Relaxed crystal structures

Zr2W3Mn (P63/mmc), relaxed in r2SCAN:
{"group": "P6_3/mmc", "cell": {"a": 5.293, "c": 8.807}, "sites": [["Zr", "4f", "1/3", "2/3", 0.5608], ["W", "6h", 0.1682, 0.3364, 0.25], ["Mn", "2a", 0, 0, 0]]}

Zr2Mn3Ga (P63/mmc), relaxed in r2SCAN:
{"group": "P6_3/mmc", "cell": {"a": 5.298, "c": 8.395}, "sites": [["Zr", "4f", "1/3", "2/3", 0.553], ["Mn", "6h", 0.1697, 0.3394, 0.25], ["Ga", "2a", 0, 0, 0]]}

ScZrMn3Ga (P63mc), relaxed in r2SCAN:
{"group": "P6_3mc", "cell": {"a": 5.265, "c": 8.434}, "sites": [["Zr", "2b", "1/3", "2/3", 0.555], ["Sc", "2b", "1/3", "2/3", 0.9295], ["Mn", "6c", 0.1712, 0.8288, 0.2423], ["Ga", "2a", 0, 0, -0.007]]}

Zr2Mn3Ga (P63/mmc), relaxed in PBEsol:
{"group": "P6_3/mmc", "cell": {"a": 4.914, "c": 8.208}, "sites": [["Zr", "4f", "1/3", "2/3", 0.5682], ["Mn", "6h", 0.1765, 0.353, 0.25], ["Ga", "2a", 0, 0, 0]]}

Zr2Mn3Au (P63/mmc), relaxed in r2SCAN:
{"group": "P6_3/mmc", "cell": {"a": 5.348, "c": 8.524}, "sites": [["Zr", "4f", "1/3", "2/3", 0.5602], ["Mn", "6h", 0.1714, 0.3428, 0.25], ["Au", "2a", 0, 0, 0]]}

Zr4Mn6InGa (P-3m1), relaxed in r2SCAN:
{"group": "P-3m1", "cell": {"a": 5.379, "c": 8.537}, "sites": [["Zr", "2d", "1/3", "2/3", 0.5514], ["Zr", "2d", "1/3", "2/3", 0.9463], ["Mn", "6i", 0.1717, 0.8283, 0.2418], ["Ga", "1a", 0, 0, 0], ["In", "1b", 0, 0, 0.5]]}

Hf2Zr2Mn6InGa (P-3m1), relaxed in r2SCAN:
{"group": "P-3m1", "cell": {"a": 5.347, "c": 8.471}, "sites": [["Zr", "2d", "1/3", "2/3", 0.5544], ["Hf", "2d", "1/3", "2/3", 0.9459], ["Mn", "6i", 0.1721, 0.8279, 0.2396], ["Ga", "1a", 0, 0, 0], ["In", "1b", 0, 0, 0.5]]}

Hf2Zr2Mn6InGa (R-3m), relaxed in r2SCAN:
{"group": "R-3m", "cell": {"a": 5.261, "c": 26.036}, "sites": [["Zr", "6c", 0, 0, 0.1918], ["Hf", "6c", 0, 0, 0.3108], ["Mn", "18h", 0.166, 0.834, 0.0799], ["Ga", "3a", 0, 0, 0], ["In", "3b", 0, 0, 0.5]]}

Hf2Zr2Mn6InGa (P2), relaxed in r2SCAN:
{"group": "P2", "cell": {"a": 8.567, "b": 5.253, "c": 9.215, "beta": 90.01}, "sites": [["Hf", "2e", 0.0673, 0, 0.3343], ["Hf", "2e", 0.0672, 0.477, 0.8289], ["Zr", "2e", 0.4296, 0.0024, 0.3294], ["Zr", "2e", 0.4299, 0.4797, 0.8341], ["Mn", "2e", 0.2404, 0.2579, 0.5897], ["Mn", "2e", 0.2399, 0.7754, 0.5833], ["Mn", "2e", 0.2411, 0.4923, 0.3246], ["Mn", "2e", 0.255, 0.2215, 0.09], ["Mn", "2e", 0.2545, 0.9876, 0.8243], ["Mn", "2e", 0.2564, 0.7034, 0.0833], ["In", "1a", 0, 0.9743, 0], ["In", "1d", 0.5, 0.5042, 0.5], ["Ga", "1b", 0, 0.5007, 0.5], ["Ga", "1c", 0.5, 0.9796, 0]]}
